Relaxed surfaces of HfCrCo (Amm2)

Miller indices refer to the conventional cell with roughly a = 8.2 Å, b = 5.0 Å, c = 8.3 Å. A slab's termination, or an adsorbate's site, needn't be the most stable one. Unless it was free, the lattice is the bulk crystal's, which may come from another functional.

A (001) slab (12 Co, 12 Cr and 12 Hf atoms, net moment 31.4 μB), relaxed in r2SCAN with the first 12 atoms held:
36
Lattice="4.8851 0 0 0 8.1873 0 0 0 26.6789" pbc="T T F"
Hf 2.403 2.592 11.873
Cr 4.841 4.094 11.89
Hf 2.403 5.596 11.873
Cr 1.2 0 12.608
Cr 3.585 0 12.586
Co 4.819 2.056 13.339
Co 4.819 6.131 13.339
Co 1.145 4.094 14.069
Co 3.553 4.094 14.057
Cr 4.807 0 14.806
Hf 2.33 1.566 14.767
Hf 2.33 6.621 14.767
Cr 2.422 4.094 7.375
Hf 4.853 2.594 7.549
Hf 4.853 5.593 7.549
Cr 3.933 0 8.083
Cr 1.403 0 8.202
Co 2.474 2.085 8.931
Co 2.474 6.102 8.931
Co 1.201 4.094 9.647
Co 3.683 4.094 9.666
Cr 2.528 0 10.416
Hf 0.007 1.581 10.398
Hf 0.007 6.607 10.398
Hf 4.735 2.574 16.216
Cr 2.29 4.094 16.218
Hf 4.735 5.614 16.216
Cr 0.97 0 17.041
Cr 3.504 0 17.156
Co 2.207 2.111 17.79
Co 2.207 6.076 17.79
Co 0.996 4.094 18.361
Co 3.485 4.094 18.381
Hf 4.521 1.725 19.119
Hf 4.521 6.462 19.119
Cr 1.995 0 19.357

A (102) slab (12 Co, 12 Cr and 12 Hf atoms, net moment 26.9 μB), relaxed in r2SCAN with the first 12 atoms held:
36
Lattice="4.8851 0 0 -2.3371 9.282 0 0 0 25.9778" pbc="T T F"
Hf -0.007 5.844 11.357
Cr -0.044 2.909 11.486
Co -0.066 0.43 11.804
Cr 2.469 7.207 12.129
Hf 2.403 4.242 12.178
Hf -0.007 8.606 12.833
Co 1.145 1.883 13.407
Co 3.553 1.889 13.397
Co -0.066 4.024 13.724
Cr -1.3 6.192 14.028
Cr 1.2 6.182 14.047
Hf 2.403 8.814 14.62
Cr 2.526 4.899 7.482
Hf 2.608 7.831 7.646
Cr 0.279 9.248 8.102
Co 2.49 2.395 8.238
Hf 0.094 6.152 8.378
Hf 0.049 1.496 8.893
Co 1.223 3.964 9.586
Co 3.709 3.954 9.582
Co 2.482 6.051 9.833
Cr 1.259 8.245 10.149
Cr -1.122 8.244 10.167
Hf 2.431 1.585 10.717
Hf 2.317 3.732 15.223
Cr 2.305 0.818 15.353
Co -0.061 7.656 15.599
Cr -0.077 5.167 16.025
Hf -0.169 2.148 16.236
Hf 2.342 6.579 16.629
Co -1.379 9.135 17.173
Co 1.201 9.146 17.237
Co 2.197 1.976 17.414
Cr 0.982 4.266 17.957
Cr 3.377 4.257 18.173
Hf -0.123 7.148 18.189

A (013) slab (20 Co, 20 Cr and 20 Hf atoms, net moment 43.5 μB), relaxed in r2SCAN with the first 24 atoms held:
60
Lattice="8.1873 0 0 0 8.6241 0 0 0 26.1951" pbc="T T F"
Hf 1.566 0.002 11.221
Hf 6.621 0.002 11.221
Hf 2.592 2.886 11.24
Hf 5.596 2.886 11.24
Co 4.094 7.213 11.229
Cr 0 4.295 11.264
Co 2.056 5.757 11.252
Co 6.131 5.757 11.252
Cr 4.094 0.793 12.491
Cr 0 2.229 12.454
Co 4.094 5.083 12.495
Cr 0 6.512 12.51
Cr 0 0.085 13.741
Co 2.056 1.547 13.729
Co 6.131 1.547 13.729
Co 4.094 3.002 13.706
Hf 1.566 4.416 13.698
Hf 6.621 4.416 13.698
Hf 2.592 7.3 13.718
Hf 5.596 7.3 13.718
Cr 0 6.642 14.931
Co 4.094 0.873 14.972
Cr 0 2.301 14.987
Cr 4.094 5.207 14.968
Cr 4.094 0.733 7.427
Cr 0 1.946 7.437
Cr 0 5.943 7.388
Co 4.094 5.132 7.734
Hf 1.642 4.086 8.71
Hf 6.545 4.086 8.71
Cr 0 8.401 8.74
Hf 2.594 7.143 8.75
Hf 5.594 7.143 8.75
Co 2.09 1.364 8.9
Co 6.097 1.364 8.9
Co 4.094 2.891 8.903
Cr 0 6.371 9.893
Co 4.094 0.676 9.985
Cr 0 2.086 10.004
Cr 4.094 5.055 10.011
Hf 2.604 3.072 16.136
Hf 5.584 3.072 16.136
Hf 1.576 0.193 16.183
Hf 6.611 0.193 16.183
Co 2.057 5.942 16.23
Co 6.131 5.942 16.23
Co 4.094 7.375 16.168
Cr 0 4.538 16.267
Cr 0 2.503 17.37
Cr 4.094 0.821 17.473
Co 4.094 5.327 17.552
Cr 0 6.722 17.615
Co 4.094 3.198 18.335
Co 2.172 1.808 18.429
Co 6.015 1.808 18.429
Hf 1.682 4.613 18.548
Hf 6.506 4.613 18.548
Hf 2.58 7.515 18.613
Hf 5.607 7.515 18.613
Cr 0 0.505 18.831

A (213) slab (20 Co, 20 Cr and 20 Hf atoms, net moment 44.2 μB), relaxed in r2SCAN with the first 22 atoms held:
60
Lattice="8.6241 0 0 0.2031 9.5696 0 0 0 24.8291" pbc="T T F"
Co 2.867 1.748 10.703
Cr 3.62 4.132 10.7
Co 7.955 4.13 10.703
Co 7.28 6.517 10.694
Cr 2.315 8.907 10.716
Cr 6.598 8.936 10.668
Hf 4.411 6.952 10.922
Hf 5.738 2.212 10.971
Co 1.411 3.503 11.739
Cr 8.742 8.27 11.769
Hf 4.208 0.062 12.543
Hf 5.738 4.782 12.526
Co 7.077 0.466 12.823
Co 3.541 2.848 12.822
Cr 7.831 2.85 12.819
Co 2.867 5.235 12.813
Cr 6.526 7.625 12.835
Cr 2.185 7.654 12.787
Hf 8.622 5.67 13.041
Hf 1.324 0.93 13.09
Co 5.622 2.221 13.858
Cr 4.329 6.988 13.888
Cr 0.292 1.382 7.45
Co 1.818 6.064 7.824
Hf 4.592 2.858 8.319
Hf 5.808 7.313 8.309
Cr 2.369 0.62 8.422
Cr 8 5.455 8.43
Cr 6.596 0.641 8.561
Co 3.815 5.415 8.685
Co 3.177 7.744 8.705
Co 7.316 2.981 8.803
Hf 0.232 8.218 8.771
Hf 1.582 3.496 8.87
Cr 4.368 0.034 9.696
Co 5.843 4.815 9.655
Hf 0.053 1.311 10.383
Hf 1.483 6.051 10.399
Hf 1.348 3.511 14.628
Hf 8.621 8.353 14.682
Cr 3.418 1.551 14.918
Cr 6.37 6.377 14.906
Co 2.898 8.746 14.923
Co 7.742 1.537 14.953
Co 7.088 3.928 14.966
Cr 2.145 6.365 15.03
Hf 4.226 4.364 15.111
Hf 5.781 9.27 15.126
Co 1.159 0.939 15.978
Cr 8.524 5.719 16.096
Hf 5.394 2.191 16.791
Co 2.642 2.679 16.828
Hf 4.336 7.204 16.769
Co 7.043 7.556 16.816
Co 3.425 0.24 16.924
Hf 8.379 2.964 17.095
Cr 2.193 5.114 17.116
Cr 7.514 0.28 17.191
Cr 6.102 4.96 17.164
Hf 1.472 8.184 17.211

A (211) slab (16 Co, 16 Cr and 16 Hf atoms, net moment 34.1 μB), relaxed in r2SCAN with the first 18 atoms held:
48
Lattice="4.8851 0 0 0.2109 11.9802 0 0 0 26.6214" pbc="T T F"
Co 1.216 3.321 11.146
Co 3.693 3.313 11.154
Hf 2.403 0.697 11.546
Cr 5.017 8.765 11.658
Co 2.482 5.238 12.143
Co 5.03 11.241 12.156
Cr 4.841 1.711 12.654
Hf 2.541 9.863 12.775
Cr 1.248 7.193 13.129
Cr 3.748 7.177 13.144
Hf 4.878 4.53 13.477
Hf 2.403 2.749 13.739
Co 1.145 0.12 14.143
Co 3.553 0.129 14.135
Hf 4.951 9.484 14.534
Cr 2.469 5.572 14.647
Co 4.819 2.046 15.131
Co 2.482 8.048 15.145
Hf 0.292 10.857 7.702
Hf 2.669 8.986 7.86
Co 3.853 6.521 8.409
Co 1.277 6.557 8.416
Cr 2.584 0.027 8.506
Hf 4.905 3.891 8.539
Co 0.155 8.51 9.087
Co 2.491 2.43 9.213
Cr 2.483 4.839 9.622
Hf 0.021 1.118 9.809
Cr 3.781 10.402 10.134
Cr 1.423 10.378 10.153
Hf 2.555 7.711 10.527
Hf 4.965 5.898 10.751
Cr 2.51 10.485 15.64
Hf 4.891 6.674 15.776
Cr 1.219 3.986 16.082
Cr 3.572 4.028 16.129
Hf 2.321 1.301 16.48
Hf 4.927 11.404 16.893
Co 1.213 8.881 17.077
Co 3.712 8.879 17.094
Hf 2.444 6.384 17.492
Cr 4.786 2.402 17.641
Co 4.809 5.015 17.975
Co 2.342 10.839 17.973
Hf 2.328 3.588 18.647
Cr 4.896 7.339 18.764
Cr 3.355 0.719 19.225
Cr 0.997 0.963 19.182

A (113) slab (20 Co, 20 Cr and 20 Hf atoms, net moment 44.4 μB), relaxed in r2SCAN with the first 21 atoms held:
60
Lattice="8.6241 0 0 4.4136 8.5538 0 0 0 26.8424" pbc="T T F"
Hf 8.622 1.501 11.503
Co 2.867 1.962 11.674
Hf 5.738 2.478 11.818
Co 10.036 3.919 12.242
Cr 10.809 8.199 12.229
Cr 6.526 8.183 12.283
Hf 5.738 5.353 12.688
Co 11.491 5.862 12.854
Hf 8.622 6.34 12.967
Co 3.541 3.552 13.454
Cr 7.831 3.553 13.451
Cr 4.329 7.827 13.461
Hf 4.208 0.784 13.874
Co 7.077 1.245 14.045
Hf 1.324 1.76 14.189
Co 5.622 3.201 14.613
Cr 6.395 7.482 14.6
Cr 10.736 7.466 14.654
Hf 9.949 4.636 15.059
Co 7.077 5.145 15.225
Hf 4.208 5.623 15.338
Cr 2.589 1.108 7.436
Co 10.398 5.292 7.83
Hf 5.843 6.656 8.049
Hf 8.86 7.727 8.241
Co 11.704 7.15 8.381
Cr 7.993 4.938 8.537
Cr 8.703 0.709 8.663
Co 3.825 4.918 8.796
Hf 4.593 2.336 9.05
Hf 10.189 3.16 9.442
Co 7.283 2.652 9.593
Cr 2.184 0.37 9.759
Cr 6.44 0.364 9.893
Co 5.835 4.666 9.908
Hf 10.1 6.038 10.318
Co 7.27 6.562 10.428
Hf 4.386 7.073 10.635
Cr 4.303 0.007 11.052
Cr 3.617 4.248 11.1
Co 7.96 4.312 11.094
Cr 3.426 2.824 15.824
Cr 8.544 7.094 15.814
Co 7.749 2.87 15.868
Hf 8.41 0.101 16.25
Co 2.701 0.509 16.409
Hf 5.581 1.115 16.474
Cr 10.56 6.774 16.937
Co 9.808 2.538 16.983
Cr 6.37 6.761 17.104
Hf 5.445 3.996 17.49
Co 2.621 4.361 17.461
Hf 8.497 4.871 17.732
Co 3.493 2.069 18.119
Cr 3.982 6.438 18.335
Cr 7.536 2.257 18.37
Co 11.311 8.512 18.422
Hf 8.583 7.982 18.522
Hf 1.346 0.585 18.689
Cr 6.391 6.087 19.378

A (113) slab (20 Co, 20 Cr and 20 Hf atoms, net moment 41.9 μB), relaxed in r2SCAN with the first 21 atoms held:
60
Lattice="8.7486 0 0 4.3155 8.5437 0 0 0 26.6827" pbc="T T F"
Hf 4.44 0.805 11.459
Co 1.495 1.271 11.61
Hf 7.335 1.787 11.755
Cr 2.944 3.227 12.18
Cr 6.572 7.488 12.219
Cr 10.966 7.504 12.163
Hf 7.335 4.666 12.613
Co 10.243 5.176 12.775
Hf 4.44 5.649 12.904
Co 5.18 2.883 13.336
Co 9.543 2.873 13.37
Cr 8.776 7.14 13.385
Hf 0.124 0.107 13.799
Co 5.928 0.573 13.95
Hf 3.02 1.089 14.095
Cr 7.377 2.53 14.52
Cr 6.651 6.807 14.503
Cr 11.005 6.79 14.559
Hf 3.02 3.968 14.953
Co 5.928 4.478 15.115
Hf 8.873 4.951 15.244
Cr 1.938 0.368 7.369
Cr 2.948 4.48 7.411
Hf 7.294 5.709 7.982
Hf 4.406 6.883 8.238
Co 10.265 6.353 8.337
Cr 8.771 8.443 8.606
Co 5.13 4.258 8.72
Co 9.604 4.232 8.851
Hf 8.752 1.679 9.077
Co 5.86 2.061 9.277
Hf 3.053 2.482 9.391
Cr 6.581 8.212 9.678
Cr 10.953 8.268 9.69
Cr 7.27 3.92 9.907
Hf 2.956 5.351 10.28
Co 5.859 5.899 10.394
Hf 8.777 6.345 10.566
Cr 4.302 7.896 10.906
Co 9.511 3.557 11.03
Co 5.115 3.578 11.102
Co 9.593 2.141 15.633
Co 5.223 2.214 15.693
Cr 4.489 6.42 15.77
Hf 8.88 7.953 16.138
Co 5.943 8.414 16.337
Hf 7.44 0.437 16.391
Cr 3.105 1.864 16.879
Cr 11.163 6.1 16.891
Cr 6.698 6.082 16.988
Co 10.369 3.746 17.233
Hf 7.512 3.327 17.373
Hf 4.516 4.215 17.611
Co 0.814 1.425 17.905
Co 5.443 1.624 17.887
Cr 9.093 5.746 18.268
Co 10.31 8.024 18.336
Hf 4.514 7.345 18.406
Hf 7.468 8.355 18.696
Cr 6.691 5.542 19.261
